Relaxed surfaces of Ca2PbF6 (Pnma)

Miller indices refer to the conventional cell with roughly a = 6.1 Å, b = 3.6 Å, c = 21.6 Å. A slab's termination, or an adsorbate's site, needn't be the most stable one. Unless it was free, the lattice is the bulk crystal's, which may come from another functional.

A (013) slab (32 Ca, 96 F and 16 Pb atoms), relaxed in r2SCAN+rVV10:
144
Lattice="6.0868 0 0 0 24.1398 0 0 0 27.4875" pbc="T T F"
F 0.604 7.578 7.715
F 2.44 19.648 7.715
F 2.531 11.327 7.811
F 0.513 23.396 7.811
F 2.787 3.719 7.867
F 0.256 15.789 7.867
F 5.44 4.991 8.134
F 3.69 17.061 8.134
F 4.218 1.263 8.331
F 4.01 9.259 8.315
F 4.912 13.333 8.331
F 5.12 21.328 8.315
Pb 1.777 1.36 8.377
Pb 1.266 13.43 8.377
Ca 1.685 9.34 8.643
Ca 1.358 21.41 8.643
Ca 1.482 5.334 8.684
Ca 1.562 17.404 8.684
Pb 4.783 7.233 9.127
Pb 4.347 19.303 9.127
Ca 4.282 11.342 9.222
Ca 4.848 23.412 9.222
Ca 4.52 3.3 9.29
F 0.447 11.247 9.258
Ca 4.61 15.37 9.29
F 2.597 23.317 9.258
F 0.77 3.29 9.505
F 2.274 15.36 9.505
F 2.297 7.309 9.562
F 0.746 19.379 9.562
F 0.177 0.766 10.163
F 2.866 12.836 10.163
F 0.074 8.735 10.289
F 2.97 20.805 10.289
F 3.07 4.737 10.38
F 6.06 16.807 10.38
F 2.878 1.88 10.695
F 0.333 5.815 10.744
F 2.805 9.915 10.699
F 0.165 13.95 10.695
F 2.71 17.885 10.744
F 0.239 21.985 10.699
F 5.213 3.245 11.49
F 4.934 11.505 11.459
F 3.917 15.315 11.49
F 4.196 23.575 11.459
F 3.965 7.555 11.565
Pb 1.367 11.696 11.649
F 5.165 19.625 11.565
Pb 1.676 23.766 11.649
Ca 1.458 3.594 11.695
Ca 1.577 7.599 11.74
Ca 1.585 15.664 11.695
Ca 1.467 19.669 11.74
Pb 4.518 5.421 12.54
Ca 4.476 9.533 12.535
Pb 4.612 17.491 12.54
Ca 4.654 21.603 12.535
Ca 4.591 1.396 12.606
Ca 4.539 13.466 12.606
F 0.825 1.659 12.728
F 0.7 9.513 12.664
F 2.218 13.729 12.728
F 2.343 21.583 12.664
F 2.055 5.621 12.76
F 0.988 17.691 12.76
F 3.071 3.029 13.439
F 6.059 15.099 13.439
F 3.231 11.248 13.482
F 5.899 23.318 13.482
F 5.974 7.083 13.626
F 3.156 19.153 13.626
F 2.931 8.281 13.862
F 0.113 20.351 13.862
F 3.015 0.265 14.049
F 0.187 4.116 14.006
F 0.028 12.335 14.049
F 2.856 16.186 14.006
F 5.098 9.743 14.727
F 4.032 21.813 14.727
F 5.262 1.635 14.76
F 3.744 5.851 14.823
F 3.868 13.705 14.76
F 5.386 17.921 14.823
Ca 1.496 1.898 14.882
Pb 1.475 9.943 14.948
Ca 1.547 13.968 14.882
Pb 1.569 22.013 14.948
Ca 1.433 5.831 14.952
Ca 1.61 17.901 14.952
Ca 4.62 7.765 15.747
Ca 4.51 19.835 15.747
Pb 4.41 3.668 15.838
Ca 4.502 11.77 15.792
Pb 4.72 15.738 15.838
Ca 4.629 23.84 15.792
F 0.921 7.809 15.922
F 2.122 19.879 15.922
F 0.874 0.049 15.998
F 1.891 3.859 16.028
F 2.17 12.119 15.998
F 1.153 15.929 16.028
F 3.377 9.549 16.743
F 5.753 21.619 16.743
F 3.209 1.414 16.793
F 5.848 5.449 16.788
F 5.922 13.484 16.793
F 3.282 17.519 16.788
F 0.027 10.627 17.108
F 3.017 22.697 17.108
F 3.117 6.629 17.198
F 6.013 18.699 17.198
F 5.91 2.528 17.325
F 3.22 14.598 17.325
F 5.341 8.055 17.926
F 3.79 20.125 17.926
F 5.317 0.004 17.983
F 3.813 12.074 17.983
F 3.49 4.117 18.23
Ca 1.477 12.064 18.197
F 5.64 16.187 18.23
Ca 1.567 24.134 18.197
Ca 1.239 4.022 18.265
Ca 1.804 16.092 18.265
Pb 1.74 8.131 18.36
Pb 1.304 20.201 18.36
Ca 4.729 6.024 18.844
Ca 4.525 10.03 18.803
Ca 4.401 18.094 18.844
Ca 4.605 22.1 18.803
Pb 4.31 1.934 19.11
Pb 4.821 14.004 19.11
F 1.869 2.031 19.157
F 0.966 6.106 19.172
F 1.174 14.101 19.157
F 2.077 18.175 19.172
F 2.397 10.373 19.354
F 0.647 22.443 19.354
F 5.831 11.645 19.621
F 3.299 23.715 19.621
F 5.574 4.038 19.677
F 3.556 16.107 19.677
F 3.647 7.786 19.773
F 5.483 19.856 19.773

A (001) slab (8 Ca, 24 F and 4 Pb atoms), relaxed in r2SCAN+rVV10:
36
Lattice="3.6405 0 0 0 6.0868 0 0 0 35.2997" pbc="T T F"
F 2.73 5.809 7.47
F 0.91 2.416 7.937
Ca 0.91 4.652 8.101
F 2.73 3.971 9.321
Pb 2.73 1.553 9.368
F 0.91 5.886 9.955
F 0.91 2.991 11.156
Ca 2.73 4.594 11.527
F 2.73 0.886 11.784
F 0.91 5.301 12.694
Ca 0.91 1.539 13.024
F 2.73 3.139 13.391
F 2.73 0.235 14.619
Pb 0.91 4.55 15.047
F 0.91 2.069 15.328
F 2.73 3.814 16.53
Ca 2.73 1.475 16.592
F 0.91 5.991 17.018
F 0.91 2.948 18.281
Ca 2.73 4.518 18.707
F 2.73 0.77 18.769
F 0.91 5.113 19.972
Pb 0.91 1.506 20.253
F 2.73 3.278 20.68
F 2.73 0.096 21.908
Ca 0.91 4.582 22.276
F 0.91 2.257 22.606
F 2.73 3.929 23.515
Ca 2.73 1.55 23.773
F 0.91 6.035 24.143
F 0.91 2.843 25.344
Pb 2.73 4.596 25.932
F 2.73 0.928 25.979
Ca 0.91 1.609 27.198
F 0.91 5.46 27.363
F 2.73 2.765 27.83

A (113) slab (32 Ca, 96 F and 16 Pb atoms), relaxed in r2SCAN+rVV10 with the first 54 atoms held:
144
Lattice="7.0924 0 0 -1.4864 23.4799 0 0 0 26.6772" pbc="T T F"
Ca 1.04 1.139 11.594
Pb 1.931 5.036 11.559
Ca 2.841 9.018 11.573
Ca 3.823 12.883 11.583
Pb 4.8 16.761 11.595
Ca 5.759 20.731 11.636
F 6.88 3.188 11.67
F 3.572 18.882 11.718
F 1.78 11.083 11.78
F 2.34 16.138 12.033
F 5.818 0.553 12.143
F 0.547 8.339 12.095
Ca 4.566 2.603 12.219
Ca 5.453 6.491 12.176
Pb 6.412 10.461 12.217
Ca 0.297 14.338 12.229
Ca 1.279 18.203 12.24
Pb 2.188 22.185 12.253
F 4.847 8.625 12.71
F 3.048 1.017 12.851
F -0.165 16.538 12.886
F 3.159 6.571 13.029
F 5.075 14.335 13.032
F -0.272 22.289 13.007
F 0.366 5.926 13.239
F 2.305 13.501 13.175
F 4.316 21.392 13.296
F 5.028 4.582 13.382
F 1.885 20.048 13.438
F -0.054 12.473 13.502
F 4.268 11.639 13.645
F -0.908 19.403 13.649
F 2.523 3.685 13.67
F 0.689 1.478 13.826
F 2.416 9.436 13.791
F 4.496 17.349 13.967
Pb 0.063 3.789 14.424
Ca 0.972 7.771 14.438
Ca 1.954 11.636 14.448
F 5.012 1.941 14.534
Pb 2.932 15.513 14.46
Ca 3.891 19.484 14.501
Ca 4.777 23.371 14.459
F -0.089 9.836 14.645
F 1.704 17.635 14.583
F 0.471 14.891 14.897
Ca 3.584 5.244 15.041
F 5.771 7.092 14.959
F 2.463 22.786 15.008
Ca 2.698 1.356 15.083
Pb 4.543 9.214 15.082
Ca 5.52 13.091 15.094
Ca -0.59 16.956 15.104
Pb 0.32 20.938 15.118
F 2.613 0.503 7.752
F 5.428 8.456 7.894
F 3.857 15.148 7.867
F 6.105 11.96 7.998
F 4.375 3.95 8.078
F 1.09 19.839 8.127
F 0.719 14.169 8.224
F 6.231 5.914 8.251
F 2.924 21.62 8.283
Pb 4.009 6.35 8.53
Pb -0.479 18.223 8.728
Ca 0.759 22.024 8.749
Ca 2.785 2.469 8.803
Ca 4.75 10.384 8.812
Ca 5.544 14.041 8.779
F 1.546 4.346 9.009
F 5.576 20.231 9.126
F 2.614 9.66 9.197
Pb 1.23 11.872 9.177
F 3.693 12.428 9.152
Ca 2.22 15.471 9.32
F 4.302 17.745 9.265
Pb 4.106 23.402 9.289
F 0.543 1.83 9.387
Ca 6.393 3.891 9.41
Ca 0.025 7.705 9.382
Ca 3.066 19.617 9.459
F -0.287 9.898 9.808
F 4.908 2.161 9.926
F 1.664 17.746 9.855
F 2.163 7.172 10.186
F -0.302 15.658 10.213
F 1.873 23.448 10.199
F 4.937 7.672 10.298
F -0.804 22.67 10.333
F 4.121 14.779 10.419
F 4.421 4.993 10.615
F 1.768 13.657 10.643
F -0.159 5.825 10.661
F 1.138 20.601 10.709
F 3.862 21.479 10.669
F 6.166 12.849 10.767
F 2.598 2.696 11.02
F 4.331 10.658 11.01
F -0.626 18.607 11.017
F 2.877 7.367 15.661
F 5.013 15.316 15.668
F -0.347 23.278 15.658
F 3.177 13.125 15.91
F 5.481 4.495 16.008
F 1.113 5.373 15.968
F 0.483 12.318 16.034
F 2.41 20.15 16.016
F 4.922 20.981 16.062
F 3.055 3.304 16.344
F 5.222 11.195 16.259
F 4.406 18.302 16.379
F 0.378 2.526 16.478
F 2.553 10.316 16.465
F 0.088 18.803 16.491
F 5.922 0.333 16.751
F 0.587 8.228 16.823
F 2.538 16.076 16.869
Ca 6.277 6.358 17.218
F 3.195 0.664 17.29
Ca 2.226 18.269 17.295
Ca 2.95 22.083 17.268
Pb 5.237 2.572 17.388
F 5.041 8.229 17.412
Ca 0.031 10.504 17.357
F 5.651 13.546 17.526
Pb 1.021 14.103 17.5
F -0.363 16.314 17.481
F 3.767 5.743 17.551
F 0.705 21.628 17.668
Ca 0.952 0.025 17.875
Ca 1.492 3.95 17.928
Pb 2.73 7.751 17.949
Ca 3.8 11.934 17.898
Ca 4.593 15.59 17.865
Pb 5.334 19.625 18.147
F 6.42 4.354 18.394
F 3.112 20.06 18.426
F 1.532 11.805 18.453
F 1.161 6.135 18.55
F 4.969 22.024 18.6
F 3.238 14.014 18.679
F 5.487 10.826 18.81
F 3.915 17.518 18.783
F 1.124 1.992 18.925

A (100) slab (16 Ca, 48 F and 8 Pb atoms), relaxed in r2SCAN+rVV10 with the first 28 atoms held:
72
Lattice="3.6405 0 0 0 21.5279 0 0 0 27.6301" pbc="T T F"
F 2.73 0.406 11.601
F 2.73 7.689 11.767
Ca 2.73 17.184 12.226
Pb 2.73 2.764 12.332
Ca 2.73 9.968 12.305
Pb 0.91 13.528 12.255
Ca 0.91 20.732 12.282
Ca 0.91 6.42 12.361
F 0.91 18.453 12.82
F 0.91 11.17 12.985
F 0.91 4.25 13.066
F 0.91 8.396 13.597
F 0.91 1.114 13.741
F 0.91 15.522 13.686
F 2.73 6.006 13.944
F 2.73 20.414 13.889
F 2.73 13.132 14.033
F 2.73 10.358 14.645
F 2.73 17.277 14.564
F 2.73 3.075 14.81
Ca 2.73 0.796 15.348
Ca 0.91 11.56 15.325
Ca 2.73 15.108 15.27
Pb 0.91 18.764 15.298
Ca 0.91 4.344 15.404
Pb 2.73 8 15.375
F 0.91 13.839 15.863
F 0.91 21.122 16.029
F 2.73 20.434 8.139
F 0.91 9.29 8.235
F 2.73 12.012 8.185
F 2.73 5.623 8.275
F 2.73 17.198 8.322
F 2.73 2.893 8.506
Pb 0.91 18.928 8.962
Ca 0.91 4.367 9.149
Pb 2.73 7.872 9.161
Ca 0.91 11.434 9.194
Ca 2.73 0.854 9.394
F 0.91 14.034 9.443
Ca 2.73 15.3 9.373
F 0.91 21.152 9.948
F 0.91 6.503 10.094
F 0.91 2.286 10.447
F 0.91 16.7 10.554
F 0.91 9.7 10.81
F 2.73 4.618 10.896
F 2.73 11.942 10.919
F 2.73 19.113 10.886
F 2.73 15.03 11.581
F 0.91 6.498 16.049
F 0.91 2.415 16.744
F 0.91 9.586 16.711
F 0.91 16.91 16.735
F 2.73 11.828 16.82
F 2.73 4.828 17.076
F 2.73 19.242 17.183
F 2.73 15.025 17.536
F 2.73 0.376 17.682
F 2.73 7.494 18.187
Ca 0.91 20.674 18.236
Ca 0.91 6.228 18.258
Ca 2.73 10.094 18.436
Pb 0.91 13.656 18.469
Ca 2.73 17.161 18.481
Pb 2.73 2.6 18.668
F 0.91 18.635 19.124
F 0.91 4.33 19.308
F 0.91 9.516 19.445
F 2.73 12.237 19.395
F 0.91 15.905 19.355
F 0.91 1.094 19.491

A (106) slab (32 Ca, 96 F and 16 Pb atoms), relaxed in r2SCAN+rVV10 with the first 54 atoms held:
144
Lattice="3.6405 0 0 0 42.3934 0 0 0 27.511" pbc="T T F"
F 0.91 4.837 11.586
F 0.91 18.892 11.607
F 0.91 32.921 11.605
Ca 2.73 6.383 12.129
Pb 0.91 13.391 12.128
Ca 2.73 20.466 12.054
Ca 0.91 27.56 12.117
Ca 0.91 41.779 12.122
Pb 2.73 34.654 12.167
Pb 2.73 2.785 12.292
Ca 0.91 9.793 12.291
Ca 2.73 16.79 12.298
Pb 0.91 23.915 12.253
Ca 2.73 31.009 12.303
Ca 0.91 38.103 12.366
F 2.73 11.339 12.834
F 2.73 25.649 12.815
F 2.73 39.677 12.813
F 2.73 8.596 12.981
F 2.73 22.527 13.161
F 2.73 28.783 13.207
F 2.73 36.947 13.157
F 2.73 0.54 13.284
F 2.73 14.722 13.372
F 2.73 18.756 13.565
F 0.91 16.657 13.692
F 0.91 30.986 13.684
F 2.73 4.762 13.819
F 2.73 32.827 13.827
F 0.91 2.663 13.946
F 0.91 6.698 14.139
F 0.91 20.88 14.227
F 0.91 35.03 14.304
F 0.91 26.866 14.354
F 0.91 41.285 14.35
F 0.91 12.823 14.53
F 0.91 10.08 14.677
F 0.91 24.135 14.698
F 0.91 38.164 14.696
Ca 2.73 25.71 15.145
Ca 0.91 4.629 15.213
Ca 2.73 11.626 15.22
Pb 0.91 18.634 15.219
Ca 0.91 32.803 15.208
Pb 0.91 29.159 15.344
Pb 2.73 39.897 15.258
Pb 2.73 8.028 15.383
Ca 0.91 15.036 15.382
Ca 2.73 22.034 15.389
Ca 2.73 36.253 15.394
Ca 0.91 0.953 15.457
F 2.73 2.527 15.904
F 2.73 16.583 15.925
F 2.73 30.892 15.906
F 0.91 6.053 7.759
F 0.91 34.619 7.859
F 2.73 21.98 7.982
F 0.91 38.433 8.128
F 0.91 10.515 8.182
F 0.91 16.248 8.228
F 0.91 30.928 8.165
F 0.91 2.338 8.282
F 0.91 24.81 8.271
F 0.91 13.527 8.548
F 0.91 27.667 8.578
F 0.91 42.022 8.631
Ca 2.73 15.083 8.938
Ca 0.91 22.685 8.949
Pb 0.91 8.011 9.003
Pb 2.73 29.481 8.991
Ca 2.73 1.113 9.059
Ca 0.91 36.379 9.079
Pb 2.73 39.846 9.067
Ca 0.91 4.476 9.226
Ca 2.73 11.507 9.174
Pb 0.91 18.594 9.212
Ca 2.73 25.914 9.221
Ca 0.91 32.923 9.258
F 2.73 6.204 9.823
F 2.73 34.556 9.778
F 2.73 3.359 9.866
F 2.73 19.971 9.855
F 2.73 17.244 10.044
F 2.73 31.741 10.031
F 2.73 37.574 9.974
F 2.73 9.343 10.159
F 2.73 23.707 10.201
F 2.73 13.484 10.513
F 0.91 11.377 10.671
F 0.91 25.817 10.696
F 2.73 27.74 10.724
F 0.91 39.724 10.747
F 2.73 41.845 10.749
F 0.91 1.473 11.075
F 0.91 21.608 11.141
F 0.91 15.661 11.174
F 0.91 29.839 11.153
F 0.91 7.599 11.343
F 0.91 36.079 11.305
F 2.73 13.82 16.168
F 2.73 27.734 16.206
F 2.73 5.759 16.338
F 2.73 19.946 16.436
F 2.73 33.973 16.358
F 2.73 42.205 16.37
F 2.73 10.043 16.84
F 0.91 21.968 16.762
F 2.73 24.088 16.764
F 0.91 36.073 16.787
F 2.73 37.996 16.815
F 0.91 7.935 16.998
F 0.91 40.106 17.31
F 0.91 12.076 17.352
F 0.91 4.175 17.467
F 0.91 26.238 17.537
F 0.91 32.072 17.48
F 0.91 18.06 17.645
F 0.91 1.449 17.656
F 0.91 15.216 17.688
F 0.91 29.256 17.733
Pb 2.73 2.825 18.299
Ca 0.91 9.912 18.337
Ca 2.73 16.943 18.285
Ca 2.73 30.889 18.253
Ca 0.91 37.899 18.29
Pb 0.91 23.967 18.444
Ca 2.73 27.434 18.432
Pb 2.73 13.408 18.508
Ca 0.91 20.306 18.452
Pb 0.91 34.331 18.52
Ca 0.91 6.337 18.574
Ca 2.73 41.127 18.562
F 2.73 21.791 18.88
F 2.73 36.146 18.933
F 2.73 7.892 18.963
F 2.73 19.081 19.229
F 2.73 39.003 19.24
F 2.73 5.172 19.283
F 2.73 10.904 19.33
F 2.73 32.885 19.346
F 2.73 25.379 19.383
F 0.91 41.832 19.529
F 2.73 29.193 19.652
F 2.73 15.366 19.752

A (103) slab (24 Ca, 72 F and 12 Pb atoms), relaxed in r2SCAN+rVV10 with the first 38 atoms held:
108
Lattice="3.6405 0 0 0 28.2292 0 0 0 28.6712" pbc="T T F"
F 2.73 26.987 11.777
F 0.91 15.397 12.152
F 0.91 25.081 12.243
F 0.91 6.013 12.347
Ca 2.73 14.046 12.52
Ca 2.73 4.656 12.606
Pb 2.73 23.472 12.645
F 0.91 9.91 12.815
F 0.91 19.509 12.872
F 0.91 0.546 13.1
F 2.73 11.934 13.385
F 2.73 21.201 13.613
F 2.73 2.57 13.67
Pb 0.91 17.238 13.841
Ca 0.91 7.824 13.88
Ca 0.91 26.664 13.965
F 2.73 6.467 14.138
F 2.73 15.629 14.242
F 2.73 25.312 14.333
F 0.91 4.293 14.608
F 0.91 13.722 14.708
F 0.91 23.124 14.786
Ca 0.91 1.987 14.943
F 2.73 9.106 14.9
Pb 0.91 11.276 14.907
F 2.73 18.69 14.941
Ca 0.91 20.725 14.909
F 2.73 28.004 14.905
Pb 2.73 5.142 16.22
F 0.91 7.311 16.227
Ca 2.73 14.431 16.184
F 0.91 16.643 16.222
Ca 2.73 23.922 16.218
F 0.91 25.956 16.186
F 2.73 21.522 16.34
F 2.73 2.695 16.419
F 2.73 12.124 16.519
F 0.91 19.334 16.794
F 0.91 0.869 7.017
F 0.91 10.858 7.281
F 0.91 21.146 7.647
Pb 2.73 19.655 8.036
Ca 2.73 0.513 8.07
Ca 2.73 10.148 8.206
F 0.91 5.679 8.34
F 0.91 15.597 8.534
F 0.91 24.646 8.493
F 2.73 8.042 8.698
F 2.73 2.552 9.032
F 2.73 26.79 9.024
F 2.73 17.624 9.112
Pb 0.91 13.459 9.192
Ca 0.91 3.859 9.403
Ca 0.91 22.744 9.365
F 2.73 21.302 9.6
F 2.73 11.787 9.691
F 0.91 0.392 9.891
F 0.91 9.825 9.988
F 0.91 19.362 10.012
Pb 0.91 7.218 10.056
Ca 0.91 26.108 10.117
F 2.73 14.594 10.306
Ca 0.91 16.906 10.262
F 2.73 23.937 10.341
F 2.73 4.983 10.372
F 0.91 12.8 11.53
F 0.91 21.922 11.539
Pb 2.73 1.118 11.592
F 0.91 3.241 11.613
Ca 2.73 10.439 11.57
Ca 2.73 20.03 11.614
F 2.73 17.654 11.741
F 2.73 8.189 11.865
F 0.91 0.847 16.968
F 0.91 9.947 17.008
Ca 2.73 8.574 17.166
Ca 2.73 17.933 17.166
Pb 2.73 27.427 17.304
F 0.91 13.874 17.446
F 0.91 23.36 17.488
F 0.91 4.509 17.728
F 2.73 15.795 18.077
F 2.73 25.133 18.147
F 2.73 6.57 18.248
Pb 0.91 21.206 18.517
Ca 0.91 11.749 18.558
Ca 0.91 2.464 18.674
F 2.73 10.224 18.827
F 2.73 19.584 18.831
F 2.73 1.066 19.203
F 0.91 17.52 19.156
F 2.73 12.97 19.349
F 0.91 26.965 19.289
F 0.91 8.25 19.446
F 2.73 3.755 19.526
F 2.73 22.715 19.52
Ca 0.91 24.614 19.513
Ca 0.91 5.92 19.614
Pb 0.91 15.118 19.59
F 0.91 10.736 20.729
Ca 2.73 18.317 20.662
Pb 2.73 9.18 20.827
F 2.73 25.356 20.786
Ca 2.73 27.612 20.804
F 2.73 6.527 20.862
F 2.73 16.143 20.962
F 0.91 19.297 21.319
F 0.91 0.059 21.737

A (203) slab (32 Ca, 96 F and 16 Pb atoms), relaxed in r2SCAN+rVV10 with the first 50 atoms held:
144
Lattice="3.6405 0 0 0 46.7679 0 0 0 25.7609" pbc="T T F"
F 2.73 5.091 10.795
F 2.73 2.054 11.142
Ca 2.73 13.288 11.123
F 2.73 33.159 11.113
F 2.73 17.725 11.204
Pb 2.73 28.982 11.193
Ca 2.73 44.534 11.179
Ca 0.91 4.155 11.836
F 0.91 15.388 11.817
Ca 0.91 19.676 11.78
F 0.91 31.051 11.846
Pb 0.91 35.229 11.766
F 0.91 46.486 11.755
F 0.91 6.456 12.203
F 0.91 12.352 12.164
F 0.91 37.623 12.305
F 0.91 43.694 12.275
F 2.73 8.672 12.402
F 0.91 22.004 12.377
F 0.91 27.9 12.45
F 2.73 39.582 12.427
Pb 0.91 41.238 12.523
Ca 0.91 10.044 12.559
F 2.73 24.227 12.596
Ca 0.91 25.627 12.647
Ca 2.73 16.388 13.114
Pb 2.73 0.777 13.238
F 0.91 17.788 13.165
Ca 2.73 31.971 13.202
F 0.91 2.433 13.334
F 2.73 14.115 13.311
F 2.73 20.011 13.384
F 0.91 33.343 13.359
F 2.73 4.392 13.456
F 2.73 45.089 13.486
F 2.73 29.663 13.597
F 2.73 35.558 13.558
F 2.73 10.964 13.915
F 2.73 26.626 13.944
Ca 2.73 37.86 13.924
Pb 2.73 6.786 13.995
Ca 2.73 22.339 13.981
F 2.73 42.297 14.006
F 0.91 8.855 14.648
Pb 0.91 13.033 14.568
F 0.91 24.29 14.557
Ca 0.91 28.727 14.638
F 0.91 39.961 14.619
Ca 0.91 44.248 14.582
F 0.91 36.924 14.966
F 0.91 30.137 6.934
F 0.91 14.702 7.122
F 2.73 11.59 7.48
F 0.91 36.301 7.551
F 2.73 27.143 7.75
Ca 2.73 29.338 7.74
Pb 2.73 45.129 7.724
F 0.91 46.609 7.696
Ca 2.73 13.745 7.78
F 2.73 42.723 7.844
F 2.73 17.769 8.126
F 2.73 33.055 8.242
Ca 2.73 35.273 8.255
F 0.91 21.349 8.368
F 2.73 2.062 8.452
Pb 2.73 4.468 8.547
F 2.73 8.728 8.542
Ca 2.73 19.974 8.582
F 2.73 24.687 8.644
F 2.73 40.184 8.614
Pb 0.91 10.424 8.791
Ca 0.91 26.201 8.911
Ca 0.91 41.69 8.902
F 0.91 6.163 9.14
F 0.91 28.553 9.308
F 0.91 12.965 9.417
F 2.73 30.799 9.449
F 0.91 44.229 9.419
Pb 0.91 16.722 9.538
F 0.91 34.545 9.506
F 2.73 14.974 9.623
F 0.91 19.086 9.601
Ca 0.91 32.285 9.603
Ca 0.91 1.145 9.661
F 0.91 3.497 9.667
F 2.73 46.295 9.693
F 2.73 36.518 10.264
Ca 2.73 38.709 10.324
Ca 2.73 7.47 10.38
Pb 2.73 23.114 10.368
F 0.91 39.898 10.424
F 0.91 8.755 10.59
F 0.91 24.577 10.616
F 2.73 42.235 10.606
F 2.73 10.964 10.677
F 2.73 20.594 10.727
F 2.73 26.623 10.66
F 0.91 21.421 15.034
F 0.91 15.391 15.101
F 2.73 17.438 15.145
F 0.91 31.051 15.084
F 2.73 33.26 15.171
F 0.91 46.547 15.155
F 2.73 2.117 15.337
Ca 0.91 3.306 15.437
Pb 0.91 18.901 15.392
Ca 0.91 34.544 15.381
F 0.91 5.497 15.497
F 0.91 27.041 16.138
F 2.73 38.518 16.094
Ca 2.73 40.87 16.1
F 0.91 42.487 16.068
Ca 2.73 9.73 16.158
F 2.73 22.929 16.16
Pb 2.73 25.293 16.223
F 2.73 7.47 16.255
F 0.91 11.216 16.312
F 2.73 29.049 16.344
F 2.73 44.553 16.342
F 2.73 13.462 16.453
F 2.73 35.851 16.621
Ca 2.73 0.325 16.859
Ca 2.73 15.814 16.85
Pb 2.73 31.591 16.97
F 0.91 1.831 17.147
F 0.91 17.327 17.117
Ca 0.91 22.04 17.179
F 0.91 33.287 17.219
Pb 0.91 37.547 17.214
F 0.91 39.953 17.309
F 2.73 20.666 17.393
Ca 0.91 6.742 17.506
F 0.91 8.96 17.519
F 0.91 24.246 17.635
F 0.91 46.06 17.917
Ca 0.91 12.677 18.02
F 0.91 14.872 18.011
Ca 0.91 28.269 17.981
Pb 0.91 43.654 18.037
F 2.73 42.174 18.065
F 2.73 5.714 18.21
F 0.91 30.425 18.281
F 2.73 27.313 18.639
F 2.73 11.878 18.827
